Relaxed structures from a DFT study of a Si dangling bond (backed by two O and one Si) near the interface of SiO2 on Si(001) (model 2)

They can include metastable forms and reference structures, such as a clean host or a free molecule. Learned potentials proposed many of the starting structures, and made any amorphous part.

A reaction's end (H7O84Si167, charge +1), relaxed in r2SCAN:
258
Lattice="12.1738 0 0 0 12.1738 0 0.0833 -0.0539 29.9199" pbc="T T T"
H 12.12 8.178 0.054
Si 9.066 6.949 0.208
Si 7.037 10.749 0.545
Si 4.104 5.243 0.664
O 7.849 7.936 0.655
Si 0.933 0.414 0.822
O 8.596 5.577 0.928
H 3.527 1.226 1.106
Si 10.062 3.01 1.092
O 3.852 6.793 1.052
Si 11.162 7.755 1.089
O 2.041 11.423 1.136
Si 4.911 1.756 1.213
Si 0.025 4.096 1.216
Si 10.909 11.647 1.26
Si 7.314 8.839 1.937
O 2.979 9.097 1.88
Si 6.145 0.053 2.212
Si 8.729 4.589 2.229
Si 1.13 2.335 2.302
Si 4.733 3.753 2.366
Si 3.533 7.646 2.408
Si 2.508 10.562 2.447
Si 9.916 1.151 2.482
Si 12.05 6.066 2.461
Si 10.989 9.654 2.462
Si 6.733 4.267 3.531
Si 5.581 7.995 3.499
Si 7.925 0.66 3.636
Si 9.028 9.184 3.617
Si 4.348 11.493 3.61
Si 2.954 3.001 3.679
Si 1.79 6.672 3.701
Si 10.268 5.455 3.818
Si 0.631 10.22 3.823
Si 11.641 1.811 3.876
Si 6.12 6.12 4.891
Si 3.671 1.158 4.974
Si 7.3 2.474 4.99
Si 2.384 4.834 5.048
Si 9.631 7.345 5.04
Si 4.931 9.708 5.009
Si 8.484 10.989 5.014
Si 0.042 12.102 5.126
Si 10.962 3.653 5.158
Si 1.214 8.426 5.163
Si 5.478 1.823 6.35
Si 4.282 5.473 6.306
Si 1.887 0.557 6.416
Si 9.101 3.03 6.426
Si 7.847 6.697 6.399
Si 11.493 7.882 6.427
Si 3.095 9.088 6.398
Si 6.695 10.352 6.399
Si 10.328 11.534 6.399
Si 0.609 4.264 6.484
Si 6.086 0.003 7.735
Si 4.869 3.652 7.716
Si 3.668 7.265 7.741
Si 9.73 1.187 7.758
Si 1.24 2.391 7.77
Si 8.486 4.869 7.764
Si 12.132 6.084 7.813
Si 7.267 8.522 7.763
Si 10.928 9.721 7.775
Si 2.474 10.911 7.77
Si 7.913 0.574 9.105
Si 11.574 1.77 9.118
Si 3.054 3.03 9.117
Si 6.672 4.245 9.126
Si 1.821 6.708 9.117
Si 5.452 7.909 9.128
Si 9.098 9.11 9.116
Si 0.611 10.323 9.108
Si 4.282 11.561 9.118
Si 10.308 5.454 9.15
Si 3.655 1.191 10.489
Si 7.28 2.381 10.456
Si 10.935 3.594 10.463
Si 2.425 4.869 10.455
Si 6.077 6.095 10.48
Si 9.713 7.309 10.485
Si 1.211 8.527 10.503
Si 4.856 9.745 10.49
Si 8.516 10.933 10.482
Si 12.182 12.12 10.507
Si 9.107 2.951 11.806
Si 0.588 4.248 11.793
Si 4.247 5.48 11.823
Si 7.897 6.721 11.845
Si 6.686 10.356 11.835
Si 1.845 0.551 11.872
Si 5.478 1.781 11.854
Si 11.53 7.929 11.85
Si 3.027 9.177 11.866
Si 10.35 11.483 11.865
Si 1.241 2.431 13.13
Si 8.485 4.816 13.083
Si 12.099 6.067 13.138
Si 9.705 1.121 13.194
Si 4.893 3.645 13.159
Si 3.643 7.329 13.157
Si 7.338 8.589 13.215
Si 10.962 9.702 13.327
Si 6.026 12.116 13.251
Si 2.406 10.928 13.352
Si 11.59 1.778 14.431
Si 1.752 6.747 14.419
Si 3.084 3.013 14.486
Si 6.726 4.253 14.514
Si 10.244 5.417 14.467
Si 5.498 7.948 14.497
Si 7.864 0.512 14.581
Si 9.118 9.138 14.714
Si 4.253 11.501 14.732
Si 0.573 10.326 14.78
Si 2.526 4.953 15.662
Si 7.396 2.436 15.837
Si 10.955 3.578 15.753
Si 6.32 6.187 15.795
Si 9.361 7.083 15.893
Si 12.147 0.138 16.004
Si 3.667 1.268 15.967
Si 1.077 8.343 16.047
Si 4.814 9.559 16.085
Si 8.51 10.991 16.141
O 7.817 6.632 16.511
Si 0.616 4.413 16.913
Si 4.177 6.038 17.007
Si 10.104 0.302 17.235
Si 5.57 1.992 17.189
Si 9.342 2.599 17.171
Si 11.406 7.195 17.211
Si 1.8 0.864 17.348
Si 3.17 8.233 17.283
Si 6.702 10.033 17.481
O 12.14 5.781 17.561
O 5.309 3.366 18.035
H 2.179 11.894 18.219
O 6.051 0.916 18.311
Si 1.45 2.947 18.497
O 9.115 3.346 18.647
Si 4.223 4.389 18.654
O 11.087 7.682 18.726
H 6.739 6.355 18.789
O 3.026 8.56 18.897
O 10.287 10.136 18.945
O 2.877 3.578 19.034
Si 6.024 11.646 19.013
O 6.395 6.999 19.435
Si 7.188 8.616 19.374
Si 10.615 11.672 19.351
Si 10.28 8.698 19.645
O 4.55 11.414 19.641
O 0.463 2.9 19.781
O 8.714 8.248 19.779
O 12.159 11.819 19.857
O 4.877 4.916 20.063
Si 8.915 3.139 20.244
O 7.123 11.596 20.214
O 7.953 1.873 20.513
Si 2.972 8.379 20.5
H 6.446 9.098 20.555
O 9.688 12.063 20.631
Si 5.36 6.288 20.706
O 2.392 0.094 20.869
O 8.224 4.439 20.945
O 4.18 7.336 20.935
Si 8.182 0.352 21.015
O 10.322 2.836 20.965
O 1.508 7.904 20.977
O 11.079 8.807 21.03
Si 3.7 11.315 21.01
Si 0.809 -0.004 21.22
Si 11.913 2.768 21.21
O 3.275 9.773 21.224
O 0.22 1.363 21.844
O 11.704 6.456 21.831
Si 0.084 7.967 21.77
O 6.347 5.972 21.924
O 0.123 3.927 22.24
Si 7.376 4.739 22.309
O 0.68 11.004 22.301
O 4.632 11.72 22.253
H 7.987 0.214 22.459
O 6.59 3.394 22.742
Si 12.019 5.339 22.949
O 0.208 8.667 23.228
O 8.287 5.202 23.557
Si 0.082 10.249 23.587
O 1.174 5.816 23.708
Si 4.633 0.015 23.8
O 4.977 1.585 23.778
O 10.731 10.755 23.784
O 10.834 5.32 24.026
Si 6.133 2.639 24.113
O 3.167 11.917 24.422
Si 9.453 4.785 24.621
O 9.584 3.172 24.723
O 5.741 11.415 24.663
O 7.365 1.852 24.819
O 8.229 10.641 24.772
O 5.62 6.362 24.948
O 6.339 8.886 24.95
O 0.973 10.562 24.903
O 3.259 5.216 24.986
Si 9.75 11.097 25.029
O 5.532 3.762 25.088
O 9.693 0.539 25.231
Si 1.676 5.411 25.181
Si 8.866 1.916 25.445
Si 6.756 10.39 25.368
Si 4.759 5.105 25.502
Si 2.41 11.006 25.517
O 0.985 3.986 25.581
Si 6.058 7.608 25.882
O 3.315 9.719 25.891
O 9.2 5.455 26.069
O 1.314 6.621 26.197
O 10.334 10.177 26.218
O 2.935 2.512 26.521
Si 1.389 2.924 26.749
O 7.389 7.249 26.723
O 0.472 1.562 26.805
O 4.862 7.913 26.923
O 2.193 11.79 26.91
O 8.789 2.239 27.02
O 6.705 10.523 26.997
O 4.736 5.169 27.115
H 3.62 2.604 27.192
Si 8.28 6.023 27.279
Si 3.741 9.003 27.292
O 12.038 8.503 27.489
Si 1.111 7.432 27.591
Si 11.151 9.876 27.57
Si 0.918 0.246 27.677
O 7.306 4.812 27.758
O 12.033 11.212 27.841
O 2.441 8.3 27.939
O 5.434 2.915 28.074
O 1.139 3.703 28.125
Si 5.771 4.508 28.153
O 5.526 0.293 28.254
O 4.435 10.057 28.32
Si 5.853 10.866 28.366
O 9.287 0.152 28.488
Si 8.886 1.723 28.535
O 9.159 6.586 28.52
O 0.929 6.28 28.733
O 10.023 9.792 28.755
Si 5.873 1.674 29.038
O 1.267 0.765 29.174
O 7.465 1.83 29.292
Si 1.314 4.785 29.292
O 9.889 2.646 29.4
O 5.493 5.123 29.611
Si 9.401 11.095 29.579
O 2.885 4.707 29.742

A reaction's end (H7O84Si167, charge +1), relaxed in r2SCAN:
258
Lattice="12.1738 0 0 0 12.1738 0 0.0833 -0.0539 29.9199" pbc="T T T"
H 12.121 8.17 0.048
Si 9.066 6.951 0.22
Si 7.034 10.752 0.536
Si 4.104 5.251 0.669
O 7.852 7.943 0.66
Si 0.948 0.411 0.801
O 8.592 5.583 0.944
H 3.524 1.231 1.131
Si 10.059 3.016 1.094
O 3.867 6.803 1.057
Si 11.167 7.756 1.092
O 2.051 11.424 1.138
Si 4.909 1.761 1.226
Si 0.023 4.1 1.21
Si 10.92 11.652 1.256
Si 7.319 8.847 1.942
O 2.99 9.103 1.886
Si 6.15 0.055 2.213
Si 8.734 4.593 2.243
Si 1.138 2.338 2.287
Si 4.74 3.763 2.371
Si 3.543 7.653 2.415
Si 9.926 1.154 2.481
Si 12.059 6.068 2.462
Si 11 9.66 2.461
Si 2.517 10.567 2.453
Si 6.74 4.272 3.541
Si 5.591 8.002 3.508
Si 7.935 0.661 3.636
Si 9.039 9.192 3.619
Si 4.357 11.497 3.617
Si 2.958 3.007 3.679
Si 1.799 6.677 3.705
Si 10.28 5.459 3.824
Si 0.641 10.226 3.828
Si 11.655 1.815 3.871
Si 6.132 6.128 4.9
Si 3.681 1.166 4.977
Si 7.311 2.476 4.994
Si 9.644 7.352 5.045
Si 4.942 9.715 5.019
Si 8.497 10.994 5.019
Si 2.394 4.839 5.053
Si 0.054 12.109 5.13
Si 10.978 3.656 5.16
Si 1.225 8.431 5.168
Si 4.293 5.48 6.312
Si 1.899 0.565 6.422
Si 5.49 1.829 6.355
Si 9.117 3.034 6.429
Si 7.861 6.704 6.406
Si 11.505 7.889 6.435
Si 3.106 9.094 6.406
Si 6.709 10.359 6.407
Si 10.341 11.541 6.406
Si 0.621 4.271 6.491
Si 6.1 0.011 7.743
Si 4.885 3.66 7.721
Si 9.745 1.193 7.767
Si 1.255 2.4 7.778
Si 8.504 4.874 7.769
Si 12.146 6.091 7.823
Si 3.682 7.272 7.75
Si 7.283 8.53 7.771
Si 10.942 9.729 7.785
Si 2.488 10.92 7.778
Si 7.926 0.583 9.116
Si 11.59 1.778 9.126
Si 3.072 3.04 9.124
Si 6.691 4.251 9.131
Si 1.836 6.716 9.128
Si 5.468 7.916 9.137
Si 9.112 9.117 9.128
Si 0.626 10.332 9.119
Si 4.298 11.569 9.126
Si 10.322 5.462 9.161
Si 3.672 1.202 10.496
Si 7.295 2.389 10.469
Si 10.95 3.601 10.471
Si 2.447 4.878 10.467
Si 6.101 6.101 10.486
Si 9.728 7.316 10.499
Si 1.23 8.537 10.514
Si 4.874 9.754 10.499
Si 8.53 10.942 10.494
Si 12.2 12.131 10.517
Si 9.121 2.963 11.82
Si 0.607 4.252 11.797
Si 4.276 5.49 11.833
Si 1.867 0.56 11.881
Si 5.49 1.792 11.868
Si 7.912 6.73 11.864
Si 11.548 7.939 11.86
Si 3.049 9.184 11.879
Si 6.701 10.364 11.85
Si 10.366 11.497 11.875
Si 1.257 2.437 13.139
Si 8.504 4.825 13.105
Si 12.13 6.075 13.139
Si 9.714 1.131 13.207
Si 4.91 3.656 13.178
Si 3.688 7.342 13.168
Si 7.354 8.6 13.236
Si 10.983 9.719 13.335
Si 6.034 12.124 13.265
Si 2.432 10.939 13.365
Si 11.604 1.784 14.44
Si 1.799 6.739 14.405
Si 3.091 3.033 14.5
Si 6.739 4.271 14.539
Si 10.277 5.436 14.471
Si 5.526 7.963 14.54
Si 7.866 0.524 14.595
Si 9.142 9.156 14.721
Si 0.6 10.335 14.784
Si 4.274 11.5 14.762
Si 2.554 4.969 15.694
Si 10.986 3.594 15.753
Si 6.357 6.201 15.837
Si 7.398 2.444 15.861
Si 9.407 7.107 15.898
Si 12.156 0.142 16.017
Si 3.668 1.279 15.97
Si 1.15 8.343 16.012
Si 4.854 9.573 16.153
Si 8.504 11.001 16.152
O 7.869 6.656 16.469
Si 0.629 4.439 16.939
Si 4.221 6.025 17.043
Si 10.099 0.308 17.233
Si 5.56 1.999 17.205
Si 9.361 2.632 17.162
Si 11.49 7.241 17.168
Si 3.204 8.211 17.327
Si 1.798 0.892 17.353
O 12.14 5.802 17.587
Si 6.788 9.953 17.567
O 5.317 3.326 18.113
H 2.148 11.921 18.235
O 5.992 0.851 18.303
Si 1.462 2.97 18.521
O 9.152 3.432 18.616
O 11.338 7.916 18.635
Si 4.256 4.398 18.712
O 2.995 8.508 18.943
O 9.998 10.101 19.039
Si 5.9 11.585 18.97
O 2.886 3.588 19.059
Si 7.273 8.413 19.404
Si 10.448 11.621 19.351
O 8.816 7.867 19.514
O 6.231 7.164 19.552
Si 10.259 8.611 19.578
O 4.431 11.308 19.587
O 0.473 2.874 19.809
O 11.976 11.727 19.914
O 4.868 4.939 20.11
Si 8.911 3.229 20.199
O 7.871 1.985 20.387
Si 2.91 8.292 20.546
O 6.722 11.837 20.55
H 7.043 9.264 20.603
O 9.435 12.044 20.576
Si 5.365 6.359 20.687
O 2.283 0.028 20.835
O 10.279 2.762 20.921
O 8.273 4.49 20.984
O 1.413 7.883 20.984
O 10.967 8.724 21.018
Si 3.569 11.235 20.959
Si 8.093 0.563 21.076
O 4.054 7.252 21.054
Si 11.87 2.725 21.205
Si 0.697 12.102 21.22
O 3.199 9.714 21.267
H 6.018 11.756 21.278
O 0.141 1.305 21.842
O 11.639 6.388 21.82
Si 12.162 7.912 21.759
O 6.319 5.977 21.948
O 4.633 11.709 22.125
O 12.217 3.863 22.268
Si 7.359 4.78 22.314
O 0.64 10.938 22.304
H 7.955 0.518 22.529
O 6.628 3.383 22.734
Si 11.974 5.294 22.952
O 0.096 8.61 23.226
O 8.256 5.225 23.586
Si 12.208 10.189 23.589
Si 4.617 -0.017 23.725
O 4.992 1.542 23.677
O 1.146 5.777 23.679
O 10.707 10.76 23.793
Si 6.115 2.628 24.08
O 10.815 5.298 24.056
O 3.149 11.856 24.313
O 5.732 11.354 24.538
Si 9.42 4.784 24.635
O 9.526 3.166 24.72
O 8.207 10.633 24.744
O 7.314 1.831 24.835
O 6.334 8.854 24.939
O 0.967 10.491 24.88
O 5.449 3.721 25.041
O 3.235 5.245 24.981
O 5.633 6.323 24.955
Si 9.721 11.095 25.034
O 9.65 0.536 25.233
Si 1.648 5.41 25.161
Si 6.733 10.367 25.331
Si 8.821 1.912 25.454
Si 4.732 5.086 25.487
Si 2.403 10.975 25.462
O 0.976 3.982 25.579
Si 6.055 7.58 25.88
O 3.34 9.72 25.858
O 9.191 5.446 26.091
O 1.268 6.627 26.162
O 10.297 10.175 26.224
O 2.933 2.5 26.496
Si 1.39 2.921 26.742
O 7.381 7.246 26.736
O 0.468 1.563 26.8
O 2.188 11.799 26.829
O 4.848 7.892 26.906
O 6.653 10.553 26.949
O 8.756 2.237 27.027
O 4.718 5.136 27.101
H 3.62 2.592 27.166
Si 8.27 6.017 27.294
Si 3.735 8.993 27.267
O 12.012 8.495 27.475
Si 0.928 0.236 27.645
Si 1.087 7.428 27.563
Si 11.139 9.874 27.564
O 7.29 4.805 27.758
O 12.045 11.2 27.803
O 2.418 8.304 27.893
O 5.426 2.904 28.077
O 1.165 3.694 28.125
Si 5.756 4.498 28.15
O 5.494 0.289 28.259
O 4.422 10.042 28.303
Si 5.833 10.865 28.35
O 9.295 0.157 28.488
Si 8.872 1.721 28.542
O 9.149 6.58 28.533
O 0.926 6.276 28.705
O 10.026 9.798 28.76
Si 5.856 1.665 29.047
O 1.298 0.729 29.145
O 7.451 1.804 29.3
Si 1.312 4.788 29.286
O 9.867 2.658 29.402
O 5.48 5.126 29.601
Si 9.403 11.101 29.583
O 2.877 4.724 29.756

A reaction's end (H7O84Si167, charge +1), relaxed in r2SCAN:
258
Lattice="12.1738 0 0 0 12.1738 0 0.0833 -0.0539 29.9199" pbc="T T T"
H 12.138 8.182 0.054
Si 9.074 6.952 0.198
Si 7.018 10.746 0.526
Si 4.115 5.254 0.667
O 7.861 7.937 0.659
Si 0.943 0.398 0.793
O 8.611 5.58 0.924
H 3.53 1.232 1.128
Si 10.061 3.006 1.07
O 3.883 6.806 1.062
Si 11.172 7.756 1.082
O 2.052 11.42 1.143
Si 4.916 1.762 1.216
Si 0.025 4.096 1.209
Si 10.912 11.639 1.239
Si 7.321 8.847 1.931
O 2.994 9.102 1.892
Si 6.151 0.054 2.206
Si 8.74 4.59 2.22
Si 1.139 2.33 2.278
Si 4.742 3.761 2.367
Si 3.551 7.653 2.416
Si 9.928 1.148 2.466
Si 12.06 6.067 2.456
Si 11.001 9.657 2.456
Si 2.519 10.567 2.455
Si 6.745 4.275 3.527
Si 5.598 8.006 3.506
Si 7.938 0.662 3.624
Si 9.039 9.193 3.613
Si 4.36 11.502 3.613
Si 2.958 3.005 3.67
Si 1.801 6.677 3.7
Si 10.279 5.457 3.813
Si 0.64 10.225 3.825
Si 11.655 1.81 3.859
Si 6.141 6.13 4.89
Si 3.682 1.169 4.972
Si 7.317 2.479 4.98
Si 2.4 4.839 5.044
Si 9.648 7.352 5.035
Si 4.948 9.721 5.014
Si 8.5 10.998 5.011
Si 10.982 3.653 5.146
Si 0.054 12.11 5.125
Si 1.231 8.434 5.165
Si 5.496 1.834 6.343
Si 4.302 5.484 6.298
Si 1.899 0.57 6.416
Si 9.121 3.035 6.416
Si 7.867 6.709 6.399
Si 11.509 7.891 6.427
Si 3.113 9.102 6.402
Si 6.713 10.369 6.403
Si 10.341 11.545 6.401
Si 0.624 4.274 6.478
Si 6.105 0.021 7.741
Si 4.898 3.667 7.706
Si 3.695 7.276 7.737
Si 9.742 1.198 7.761
Si 1.256 2.407 7.771
Si 8.515 4.877 7.755
Si 12.155 6.092 7.811
Si 7.29 8.539 7.763
Si 10.946 9.733 7.776
Si 2.498 10.931 7.776
Si 7.926 0.595 9.122
Si 11.583 1.795 9.116
Si 3.084 3.045 9.104
Si 6.706 4.253 9.117
Si 10.331 5.468 9.148
Si 1.85 6.715 9.112
Si 5.478 7.923 9.129
Si 9.115 9.133 9.124
Si 0.63 10.342 9.106
Si 4.305 11.586 9.132
Si 2.472 4.879 10.449
Si 3.689 1.23 10.499
Si 7.301 2.405 10.478
Si 10.945 3.615 10.475
Si 6.117 6.101 10.465
Si 9.732 7.324 10.479
Si 1.248 8.54 10.489
Si 4.885 9.761 10.492
Si 8.529 10.953 10.501
Si 0.035 12.148 10.497
Si 9.117 2.989 11.842
Si 0.629 4.242 11.773
Si 4.305 5.477 11.815
Si 7.924 6.733 11.849
Si 11.554 7.953 11.826
Si 1.868 0.588 11.859
Si 5.502 1.82 11.891
Si 3.057 9.186 11.865
Si 6.702 10.366 11.864
Si 10.37 11.548 11.861
Si 1.263 2.447 13.15
Si 8.476 4.852 13.134
Si 12.175 6.091 13.083
Si 3.732 7.332 13.126
Si 9.732 1.169 13.232
Si 4.943 3.69 13.225
Si 7.352 8.574 13.23
Si 11.034 9.754 13.283
Si 2.45 10.971 13.316
Si 6.044 12.14 13.27
Si 10.321 5.376 14.438
Si 1.838 6.741 14.351
Si 11.615 1.834 14.489
Si 3.101 3.033 14.507
Si 5.527 7.942 14.55
Si 7.881 0.54 14.597
Si 6.756 4.318 14.646
Si 9.145 9.244 14.659
Si 0.626 10.406 14.743
Si 4.261 11.519 14.741
Si 10.009 7.314 15.616
Si 2.452 4.947 15.673
Si 7.391 2.431 15.898
Si 10.969 3.614 15.867
Si 1.343 8.442 15.889
Si 12.158 0.167 16.042
Si 3.662 1.278 15.979
Si 6.121 6.186 15.995
Si 4.886 9.604 16.092
Si 8.504 11.014 16.154
Si 0.603 4.519 17.026
Si 4.03 5.978 17.06
O 7.295 6.709 17.094
Si 11.793 7.423 17.105
Si 5.559 1.925 17.236
Si 9.334 2.575 17.233
Si 10.115 0.252 17.283
Si 3.271 8.262 17.302
Si 1.793 0.933 17.372
Si 6.78 9.933 17.494
O 0.086 5.966 17.67
O 5.269 3.263 18.119
O 6.032 0.746 18.248
H 2.157 11.973 18.258
Si 7.356 7.753 18.38
O 11.4 8.341 18.364
Si 1.447 3.01 18.577
O 9.111 3.327 18.693
Si 4.25 4.362 18.735
O 2.978 8.59 18.881
O 8.876 7.701 19.006
O 2.875 3.592 19.142
Si 6.036 11.514 19.051
O 9.749 10.124 19.263
Si 10.186 8.589 19.4
Si 10.435 11.585 19.439
O 6.291 7.25 19.507
O 4.533 11.28 19.617
O 0.422 2.911 19.824
O 12.016 11.565 19.851
O 4.964 4.967 20.046
Si 8.867 3.162 20.294
O 7.07 11.608 20.295
O 7.849 1.931 20.541
Si 2.91 8.322 20.486
Si 5.419 6.414 20.614
O 9.634 0.064 20.686
O 2.301 -0.035 20.756
O 10.852 8.396 20.844
O 4.061 7.253 20.92
O 1.397 7.891 20.87
O 10.276 2.846 21.015
O 8.209 4.472 20.984
Si 3.639 11.23 20.968
Si 8.095 0.42 21.067
Si 11.861 2.683 21.243
Si 0.729 12.015 21.15
O 3.221 9.701 21.251
Si 12.137 7.792 21.634
O 0.132 1.216 21.743
O 11.775 6.226 21.736
H 7.561 9.321 21.679
O 6.329 6.043 21.908
H 7.638 8.737 22.133
O 4.54 11.735 22.198
Si 7.311 4.8 22.312
O 0.647 10.883 22.267
O 0.121 3.733 22.372
H 7.906 0.293 22.512
O 6.521 3.447 22.755
Si 12.023 5.208 22.955
O 12.17 8.546 23.077
Si 12.186 10.111 23.52
O 8.231 5.222 23.581
O 1.156 5.743 23.714
Si 4.572 -0.003 23.753
O 4.937 1.565 23.756
O 10.697 10.705 23.767
O 10.803 5.294 23.992
Si 6.085 2.636 24.096
O 3.108 11.864 24.375
Si 9.418 4.781 24.603
O 5.689 11.38 24.595
O 9.541 3.166 24.707
O 7.324 1.843 24.792
O 0.962 10.356 24.817
O 8.19 10.632 24.754
O 6.312 8.865 24.944
O 3.234 5.203 25.031
O 5.609 6.335 24.959
Si 9.715 11.078 25.003
O 5.477 3.72 25.117
O 9.66 0.524 25.192
Si 1.649 5.385 25.196
Si 6.71 10.382 25.33
Si 8.826 1.9 25.414
Si 2.36 10.911 25.443
Si 4.741 5.087 25.516
O 0.969 3.963 25.622
Si 6.047 7.59 25.882
O 3.319 9.674 25.855
O 9.205 5.447 26.066
O 1.267 6.616 26.181
O 10.295 10.17 26.207
O 2.906 2.405 26.552
O 7.386 7.241 26.718
O 0.439 1.542 26.816
Si 1.379 2.886 26.77
O 2.097 11.703 26.823
O 4.861 7.897 26.937
O 8.758 2.21 26.997
O 6.653 10.542 26.961
H 3.629 2.639 27.145
O 4.73 5.163 27.132
Si 8.283 6.018 27.268
Si 3.726 8.984 27.272
O 12.004 8.491 27.486
Si 0.888 0.204 27.648
Si 1.081 7.424 27.575
Si 11.109 9.86 27.559
O 7.311 4.808 27.76
O 2.416 8.29 27.916
O 11.978 11.199 27.851
O 5.431 2.917 28.079
O 1.17 3.669 28.154
Si 5.777 4.507 28.157
O 5.49 0.293 28.26
O 4.4 10.055 28.3
Si 5.816 10.865 28.339
O 9.279 0.142 28.482
Si 8.871 1.711 28.515
O 9.16 6.587 28.513
O 0.913 6.267 28.717
O 9.983 9.77 28.749
Si 5.86 1.671 29.034
O 1.295 0.706 29.14
O 7.455 1.809 29.285
Si 1.318 4.783 29.291
O 9.874 2.641 29.381
O 5.504 5.122 29.619
Si 9.384 11.084 29.569
O 2.886 4.735 29.757
